Relaxed structures: Fm-3m Au(110) on Fm-3m K2Te(110)

4 cells of Au(110) on 1 of K2Te(110), with [1-10] along [1-10]; the film is strained by −1.1% and −1.1% in the plane and +1.8% along its normal. The learned potential PET-MAD placed the film on the substrate, for up to three pairs of terminations. DFT then relaxed up to 6 Å on each side of the interface, with the rest of the substrate held and the rest of the film rigid, and the same atoms of each slab alone.

The interface (Au32K14Te7), relaxed in r2SCAN+rVV10:
53
Lattice="5.7496 0 0 0 8.1311 0 0 0 43.2" pbc="T T F"
K 2.869 1.867 6.763
K 2.871 6.262 6.759
Te 5.744 8.13 6.829
Te 2.869 4.066 9.5
K 5.747 2.044 9.595
K 5.747 6.087 9.597
Te 0 0 12.423
K 2.875 2.033 12.423
K 2.875 6.098 12.423
K 0 2.033 15.297
Te 2.875 4.066 15.297
K 0 6.098 15.297
Te 0 0 18.172
K 2.875 2.033 18.172
K 2.875 6.098 18.172
K 0.004 2.09 21
Te 2.877 4.064 20.987
K 0.001 6.035 20.996
Te 0.006 8.127 23.794
K 2.891 2.125 23.927
K 2.875 5.997 23.937
Au 1.452 0.001 26.163
Au 4.308 0.001 26.163
Au 1.425 4.061 26.266
Au 4.334 4.062 26.265
Au 0.005 2.037 27.617
Au 2.88 2.017 27.574
Au 0.005 6.089 27.611
Au 2.88 6.109 27.569
Au 1.444 8.127 29.077
Au 4.314 8.127 29.077
Au 1.457 4.064 29.172
Au 4.303 4.064 29.172
Au 0.004 2.008 30.576
Au 2.879 2.007 30.585
Au 0.004 6.117 30.575
Au 2.879 6.119 30.584
Au 1.442 4.063 32.078
Au 4.316 4.063 32.078
Au 1.442 8.128 32.078
Au 4.316 8.128 32.078
Au 0.008 2.029 33.528
Au 2.882 2.029 33.528
Au 0.008 6.094 33.528
Au 2.882 6.094 33.528
Au 1.446 4.059 35.112
Au 4.321 4.059 35.112
Au 1.446 8.125 35.112
Au 4.321 8.125 35.112
Au 0.011 2.027 36.423
Au 2.885 2.027 36.423
Au 0.011 6.092 36.423
Au 2.885 6.092 36.423

The strained slab of Fm-3m Au(110) alone (Au32), relaxed in r2SCAN+rVV10:
32
Lattice="5.7496 0 0 0 8.1311 0 0 0 24" pbc="T T F"
Au 1.444 4.063 6.944
Au 4.319 4.063 6.944
Au 1.444 8.128 6.944
Au 4.319 8.128 6.944
Au 0.006 2.03 8.249
Au 2.881 2.03 8.249
Au 0.006 6.095 8.249
Au 2.881 6.095 8.249
Au 1.441 4.063 9.821
Au 4.316 4.063 9.821
Au 1.441 8.128 9.821
Au 4.316 8.128 9.821
Au 0.003 2.03 11.25
Au 2.878 2.03 11.25
Au 0.003 6.096 11.25
Au 2.878 6.096 11.25
Au 1.44 4.063 12.754
Au 4.315 4.063 12.754
Au 1.44 8.128 12.754
Au 4.315 8.128 12.754
Au 0.006 2.029 14.203
Au 2.881 2.029 14.203
Au 0.006 6.094 14.203
Au 2.881 6.094 14.203
Au 1.444 4.059 15.788
Au 4.319 4.059 15.788
Au 1.444 8.125 15.788
Au 4.319 8.125 15.788
Au 0.009 2.027 17.099
Au 2.884 2.027 17.099
Au 0.009 6.093 17.099
Au 2.884 6.093 17.099
